Crystal record: YInCu2Te4 (P2/m)

YInCu2Te4 was modelled from YScCu2Te4 (P2/m; itself a constructed crystal) by replacing Sc by In.

Method
r2SCAN: meta-GGA DFT (VASP), gave the structure
evGW@r2SCAN: many-body GW (VASP), at the r2SCAN geometry
PBEsol: plane-wave DFT (GPAW), relaxed for itself

Computing times, on virtual CPUs of a shared AMD EPYC server
Method | k-points | One run
r2SCAN (VASP) | 4×6×4 | not given
PBEsol (GPAW) | 4×6×4 | 3.1 min on 2 CPUs
HSE06 (VASP) | 2×4×2 | not given
evGW@r2SCAN (VASP) | 2×4×2 | not given
One run is the wall time to compute the 8-atom cell from scratch, at fixed geometry with those k-points, plus any analysis of its bands, orbitals and charges, which differs between methods.

The evGW@r2SCAN gap is rough, as its basis and k-mesh aren't fully converged. evGW@r2SCAN tends to overestimate gaps. Spin-orbit coupling is left out of the properties listed below, though the crystal holds Te. Optical values are for the mean permittivity over polarisations, from direct transitions, broadened by 0.1 eV or more, and lack excitons, local fields and phonons. They have a k-mesh of their own (6×10×6), which can leave them a few per cent off. For evGW@r2SCAN they come from the transitions of r2SCAN, all moved by the difference between the direct gaps, which can jump by a few tenths of an eV where that gap changes its k-point or its bands. The onset of absorption is not the band gap. In tests on known crystals, it was typically 23% too low in PBEsol and 8% too low in r2SCAN.

Structure
The crystal is monoclinic (P2/m). Its primitive cell in POSCAR format:
YInCu2Te4
1.0
7.0858 0 -0.1715
0 4.3119 0
-0.5087 0 7.3919
In Cu Y Te
1 2 1 4
Direct
0 0.5 0.5
0.3983 0 0.3439
0.6017 0 0.6561
0 0 0
0.2428 0 0.6698
0.7572 0 0.3302
0.2602 0.5 0.183
0.7398 0.5 0.817

Stability
At 0 K, the machine-learned potential MACE-MPA-0+D3(BJ) finds a vibration that is very soft or unstable.

Properties
Band gap (eV): r2SCAN gives 0.14, evGW@r2SCAN gives 0.28, PBEsol gives 0.00
Formation energy (eV/atom): r2SCAN gives −0.622, PBEsol gives −0.471
Volume per atom (Å³): r2SCAN gives 28.18, PBEsol gives 26.76
Onset of strong absorption (10 per μm), in eV: r2SCAN gives 1.53, evGW@r2SCAN gives 1.59
Reflectance at 589 nm (%): r2SCAN gives 36.2, evGW@r2SCAN gives 37.7, PBEsol gives 42.9
Refractive index at 589 nm: r2SCAN gives 3.60, evGW@r2SCAN gives 3.77, PBEsol gives 4.11

The r2SCAN gap is so narrow that the bands may be crossed or inverted. The hybrid HSE06 in the program VASP disagrees on the band gap, giving 0.56 eV.